Relaxed structures: Fm-3m ThN(100) on Pnma HfSi(210)

4 cells of ThN(100) on 1 of HfSi(210), with [001] along [001]; the film is strained by +1.1% and −1.4% in the plane and +0.4% along its normal. The learned potential PET-MAD placed the film on the substrate, for up to three pairs of terminations. DFT then relaxed up to 6 Å on each side of the interface, with the rest of the substrate held and the rest of the film rigid, and the same atoms of each slab alone.

The interface (20 Hf, 20 N, 20 Si and 20 Th atoms), relaxed in r2SCAN+rVV10:
80
Lattice="5.2181 0 0 0 10.1757 0 0 0 38.4" pbc="T T F"
Si 0.746 1.975 7.382
Si 1.861 7.062 7.382
Hf 1.977 4.423 7.8
Hf 0.631 9.511 7.796
Si 4.539 3.779 8.126
Si 3.287 8.866 8.124
Hf 3.273 1.397 8.262
Hf 4.551 6.487 8.263
Si 0.672 4.719 10.06
Si 1.933 9.806 10.059
Hf 0.642 2.029 10.184
Hf 1.966 7.115 10.186
Hf 3.24 4.082 10.702
Hf 4.585 9.172 10.699
Si 3.332 1.397 10.901
Si 4.494 6.486 10.902
Si 1.883 2.333 12.573
Si 0.726 7.421 12.573
Hf 0.654 4.73 12.734
Hf 1.955 9.818 12.734
Hf 4.564 1.721 13.244
Hf 3.263 6.809 13.244
Si 3.335 4.119 13.405
Si 4.492 9.207 13.405
Si 0.696 0.014 15.107
Si 1.913 5.102 15.107
Hf 1.967 2.408 15.273
Hf 0.643 7.496 15.273
Hf 4.603 4.488 15.725
Hf 3.225 9.575 15.725
Si 4.513 1.804 15.974
Si 3.315 6.892 15.973
Hf 0.623 0.089 17.784
Si 0.843 2.744 17.782
Hf 1.987 5.177 17.784
Si 1.767 7.832 17.783
Si 4.603 4.628 18.317
Si 3.225 9.716 18.317
Hf 3.42 2.229 18.469
Hf 4.408 7.317 18.469
N 3.623 2.346 20.822
N 4.206 7.434 20.823
Th 1.149 2.438 20.866
Th 1.462 7.526 20.866
Th 3.89 4.941 21.02
Th 3.938 10.028 21.02
N 1.447 4.992 21.206
N 1.164 10.08 21.206
N 1.315 2.41 23.452
N 3.908 4.978 23.521
N 1.297 7.498 23.452
N 3.921 10.066 23.521
Th 3.884 2.424 23.552
Th 1.297 4.959 23.584
Th 3.945 7.511 23.552
Th 1.313 10.047 23.585
Th 1.305 2.42 26.112
N 3.914 2.42 26.112
N 1.305 4.964 26.112
Th 3.914 4.964 26.112
Th 1.305 7.508 26.112
N 3.914 7.508 26.112
N 1.305 10.052 26.112
Th 3.914 10.052 26.112
Th 3.918 2.415 28.619
Th 1.309 4.959 28.619
Th 3.918 7.503 28.619
Th 1.309 10.047 28.619
N 1.306 2.419 28.76
N 3.915 4.963 28.76
N 1.306 7.507 28.76
N 3.915 10.051 28.76
Th 1.311 2.415 31.142
N 3.916 2.421 31.07
N 1.307 4.965 31.07
Th 3.92 4.959 31.142
Th 1.311 7.503 31.142
N 3.916 7.509 31.07
Th 3.92 10.047 31.142
N 1.307 10.053 31.07

The slab of Pnma HfSi(210) alone (20 Hf and 20 Si atoms), relaxed in r2SCAN+rVV10:
40
Lattice="5.2181 0 0 0 10.1757 0 0 0 25.6" pbc="T T F"
Si 0.746 1.975 7.194
Si 1.861 7.062 7.194
Hf 1.977 4.423 7.612
Hf 0.631 9.511 7.608
Si 4.539 3.779 7.938
Si 3.287 8.866 7.936
Hf 3.273 1.397 8.074
Hf 4.551 6.487 8.075
Si 0.672 4.719 9.872
Si 1.933 9.806 9.871
Hf 0.642 2.029 9.996
Hf 1.966 7.115 9.998
Hf 3.24 4.082 10.514
Hf 4.585 9.172 10.511
Si 3.332 1.397 10.713
Si 4.494 6.486 10.714
Si 1.883 2.333 12.385
Si 0.726 7.421 12.385
Hf 0.654 4.73 12.546
Hf 1.955 9.818 12.546
Hf 4.564 1.721 13.056
Hf 3.263 6.809 13.056
Si 3.335 4.119 13.217
Si 4.492 9.207 13.217
Si 0.732 0.001 14.895
Si 1.878 5.088 14.895
Hf 1.974 2.4 15.096
Hf 0.635 7.488 15.096
Hf 4.568 4.474 15.601
Hf 3.259 9.562 15.601
Si 4.55 1.786 15.744
Si 3.277 6.874 15.744
Hf 0.668 0.062 17.535
Hf 1.941 5.15 17.535
Si 0.686 2.756 17.69
Si 1.924 7.843 17.69
Hf 3.249 2.106 17.992
Hf 4.579 7.194 17.992
Si 4.457 4.562 18.408
Si 3.371 9.649 18.408

The strained slab of Fm-3m ThN(100) alone (20 N and 20 Th atoms), relaxed in r2SCAN+rVV10:
40
Lattice="5.2181 0 0 0 10.1757 0 0 0 24" pbc="T T F"
Th 1.309 2.427 6.935
N 3.916 2.426 6.91
N 1.315 4.971 6.91
Th 3.917 4.971 6.935
Th 1.309 7.514 6.935
N 3.912 7.514 6.91
N 1.309 10.058 6.91
Th 3.917 10.059 6.935
N 1.309 2.427 9.348
N 3.916 4.971 9.347
N 1.31 7.515 9.347
N 3.917 10.059 9.347
Th 3.918 2.427 9.479
Th 1.307 4.971 9.479
Th 3.918 7.515 9.479
Th 1.308 10.059 9.479
Th 1.308 2.426 11.999
N 3.917 2.426 11.999
N 1.308 4.97 11.999
Th 3.917 4.97 11.999
Th 1.308 7.514 11.999
N 3.917 7.514 11.999
N 1.308 10.058 11.999
Th 3.917 10.058 11.999
Th 3.921 2.421 14.506
Th 1.312 4.965 14.506
Th 3.921 7.509 14.506
Th 1.312 10.053 14.506
N 1.31 2.425 14.648
N 3.919 4.969 14.648
N 1.31 7.513 14.648
N 3.919 10.057 14.648
Th 1.314 2.421 17.03
N 3.919 2.427 16.957
N 1.31 4.971 16.957
Th 3.923 4.965 17.03
Th 1.314 7.509 17.03
N 3.919 7.515 16.957
N 1.31 10.059 16.957
Th 3.923 10.053 17.03
